Relaxed point defects in ScTi4N4 (C2/m)

Each is one defect in a periodic cell, named by the atoms that it adds and removes. Nearby atoms may have rearranged, and its site needn't be the most stable one. Unless it was free, the lattice is the bulk crystal's, which may come from another functional.

Cu in place of one Sc atom (CuN32Sc7Ti32), relaxed in PBEsol:
72
Lattice="3.7088 -6.019 -6.3648 -7.4176 0 12.7296 -10.0304 0 -0.0041" pbc="T T T"
N -2.733 -6.017 -5.699
Ti 0.929 -6.017 -5.117
N -5.356 -6.017 -4.406
N -0.384 -4.507 -4.398
Ti -1.693 -6.017 -3.874
Ti -6.679 -4.548 -3.924
Ti -4.624 -6.017 -2.472
Ti 0.359 -4.505 -2.477
Ti -4.625 -3.014 -2.494
N -0.936 -6.017 -1.953
N -5.934 -4.517 -1.971
N -0.936 -2.99 -1.943
Ti -7.236 -6.017 -1.252
Ti -7.22 -3.025 -1.254
Ti -2.219 -4.503 -1.216
Ti -2.201 -1.477 -1.185
N -3.585 -6.017 -0.673
N -8.609 -4.506 -0.696
N -3.588 -3.006 -0.675
N -8.581 -1.519 -0.723
Sc -10.029 -6.017 -0.003
Sc -5.014 -4.512 0
Sc -0.001 -2.966 0.002
Sc -5.012 -1.502 -0.001
N -6.443 -6.017 0.671
N -1.419 -4.507 0.695
N -6.439 -3.006 0.674
N -1.451 -1.512 0.719
Ti -2.793 -6.017 1.25
Ti -7.808 -4.504 1.215
Ti -7.821 -1.486 1.192
Ti -2.805 -3.023 1.253
N -9.093 -2.991 1.942
N -9.092 -6.017 1.952
N -4.094 -4.518 1.968
N -4.093 -1.508 1.966
Ti -10.388 -1.468 2.441
Ti -5.403 -6.017 2.472
Ti -10.385 -4.504 2.474
Ti -5.402 -3.014 2.494
Ti -8.332 -6.017 3.873
Ti -3.353 -4.545 3.919
Ti -8.334 -3.001 3.87
Ti -3.35 -1.51 3.888
N -4.677 -6.017 4.407
N -9.643 -4.507 4.397
N -4.645 -3.025 4.422
N -9.643 -1.498 4.394
Ti -10.948 -6.017 5.112
Ti -10.929 -2.99 5.11
Ti -5.928 -1.512 5.149
Ti -5.91 -4.538 5.18
N -12.289 -4.497 5.642
N -7.293 -6.017 5.698
N -7.296 -3.009 5.689
N -12.318 -1.509 5.669
Cu -13.595 -6.017 6.349
Sc -8.721 -4.513 6.364
Sc -3.71 -3.049 6.367
Sc -8.722 -1.504 6.364
N -10.147 -3.009 7.038
N -5.159 -4.503 7.084
N -5.127 -1.508 7.06
Ti -11.529 -4.529 7.557
Ti -6.514 -2.992 7.617
Ti -11.517 -1.511 7.58
N -12.802 -3.024 8.307
N -7.803 -1.497 8.333
Ti -14.094 -1.511 8.839
Ti -9.11 -3.001 8.859
Ti -7.062 -1.47 10.283
N -13.352 -1.508 10.762

Cu in place of one Ti atom (CuN32Sc8Ti31), relaxed in PBEsol:
72
Lattice="3.7088 -6.019 -6.3648 -7.4176 0 12.7296 -10.0304 0 -0.0041" pbc="T T T"
N -0.377 -4.507 -4.409
Ti -6.678 -4.555 -3.854
Ti 0.368 -4.51 -2.48
Ti -4.696 -3.049 -2.472
N -0.94 -3.008 -1.955
N -6.03 -4.451 -1.946
Ti -2.23 -4.534 -1.222
Ti -7.271 -2.97 -1.209
Ti -2.237 -1.512 -1.236
N -8.612 -4.511 -0.687
N -3.603 -3.028 -0.696
N -8.628 -1.492 -0.677
Sc -5.014 -4.54 -0.037
Sc -0.011 -2.999 0.011
Sc -5.018 -1.512 -0.001
N -1.423 -4.514 0.692
N -6.446 -3.009 0.685
N -1.433 -1.503 0.686
N -6.441 0 0.68
Ti -7.805 -4.511 1.22
Ti -2.797 -3.014 1.243
Ti -7.818 -1.482 1.245
Ti -2.79 0 1.227
N -4.093 -4.518 1.944
N -9.11 0 1.943
N -9.104 -2.993 1.969
N -4.085 -1.512 1.956
Ti -10.398 -4.51 2.481
Ti -5.394 -3.013 2.481
Ti -10.387 -1.464 2.511
Ti -5.362 0 2.479
Cu -7.756 0 3.626
Ti -3.348 -4.517 3.878
Ti -8.405 -2.97 3.893
Ti -3.341 -1.509 3.884
N -9.663 -4.513 4.408
N -4.649 -3.011 4.41
N -9.738 -1.568 4.419
N -4.63 0 4.414
Ti -5.945 -4.507 5.129
Ti -5.939 -1.485 5.143
Ti -10.946 0 5.11
Ti -10.98 -3.049 5.156
N -12.337 -4.527 5.688
N -7.312 -2.991 5.668
N -12.321 -1.508 5.678
N -7.264 0 5.74
Sc -8.723 -1.479 6.327
Sc -8.727 -4.507 6.364
Sc -3.72 -3.02 6.376
Sc -13.739 0 6.368
N -10.154 -3.01 7.05
N -10.147 0 7.022
N -5.142 -4.516 7.051
N -5.132 -1.505 7.056
Ti -11.527 -4.537 7.61
Ti -6.506 -3.005 7.608
Ti -11.514 -1.508 7.585
Ti -6.485 0 7.633
N -12.813 -3.027 8.333
N -7.801 -1.502 8.308
N -12.807 0 8.322
Ti -9.103 -3.006 8.846
Ti -14.107 -1.509 8.846
Ti -9.103 0 8.837
Ti -7.057 -1.502 10.243
Ti -12.07 0 10.243
N -13.372 -1.507 10.773
N -8.368 0 10.771
Ti -14.659 0 11.493
N -11.017 0 12.043
Sc -7.436 0 12.715

Cu in place of one N atom (CuN31Sc8Ti32), relaxed in PBEsol:
72
Lattice="3.7088 -6.019 -6.3648 -7.4176 0 12.7296 -10.0304 0 -0.0041" pbc="T T T"
N -0.335 -4.511 -4.404
Ti -6.724 -4.52 -3.881
Ti 0.426 -4.495 -2.468
Ti -4.655 -3.012 -2.504
N -5.93 -4.523 -1.973
N -0.934 -3.014 -1.963
Ti -7.246 -3.005 -1.254
Ti -2.216 -4.514 -1.212
Ti -2.223 -1.503 -1.238
N -8.594 -4.523 -0.676
N -3.576 -3.026 -0.697
N -8.628 -1.537 -0.693
Sc -5.012 -4.524 -0.012
Sc -0.027 -3.028 -0.008
Sc -4.939 -1.569 -0.045
N -1.426 -4.528 0.695
N -6.449 -3.04 0.668
N -1.421 -1.505 0.674
Cu -6.542 0 0.865
Ti -7.795 -4.536 1.223
Ti -2.785 -3.018 1.247
Ti -2.778 0 1.22
Ti -7.908 -1.696 1.252
N -9.134 0 1.947
N -4.096 -4.513 1.953
N -9.16 -3.057 1.957
N -4.043 -1.508 1.96
Ti -10.421 -4.531 2.485
Ti -5.396 -2.968 2.473
Ti -10.433 -1.499 2.484
Ti -5.196 0 2.664
Ti -8.302 0 3.82
Ti -3.358 -4.501 3.868
Ti -8.363 -3.008 3.861
Ti -3.282 -1.524 3.896
N -9.661 -4.514 4.407
N -4.643 -3.006 4.401
N -9.639 -1.496 4.392
N -4.565 0 4.487
Ti -5.932 -4.516 5.127
Ti -10.955 -3.014 5.111
Ti -10.933 0 5.119
Ti -5.924 -1.505 5.153
N -12.337 -4.482 5.672
N -7.284 -2.994 5.668
N -12.303 -1.496 5.688
N -7.292 0 5.675
Sc -8.648 -4.45 6.32
Sc -3.735 -2.991 6.357
Sc -8.721 -1.496 6.352
Sc -13.721 0 6.383
N -5.13 -4.514 7.039
N -10.157 -2.979 7.033
N -10.139 0 7.041
N -5.135 -1.491 7.06
Ti -11.617 -4.323 7.617
Ti -6.494 -3.001 7.612
Ti -11.504 -1.483 7.588
Ti -6.498 0 7.6
N -12.868 -2.962 8.322
N -7.805 -1.506 8.318
N -12.801 0 8.329
Ti -9.105 -3.051 8.838
Ti -14.13 -1.488 8.85
Ti -9.097 0 8.846
Ti -7.067 -1.519 10.233
Ti -12.076 0 10.249
N -13.37 -1.505 10.772
N -8.349 0 10.764
Ti -14.744 0 11.274
N -10.994 0 12.036
Sc -17.425 0 12.713
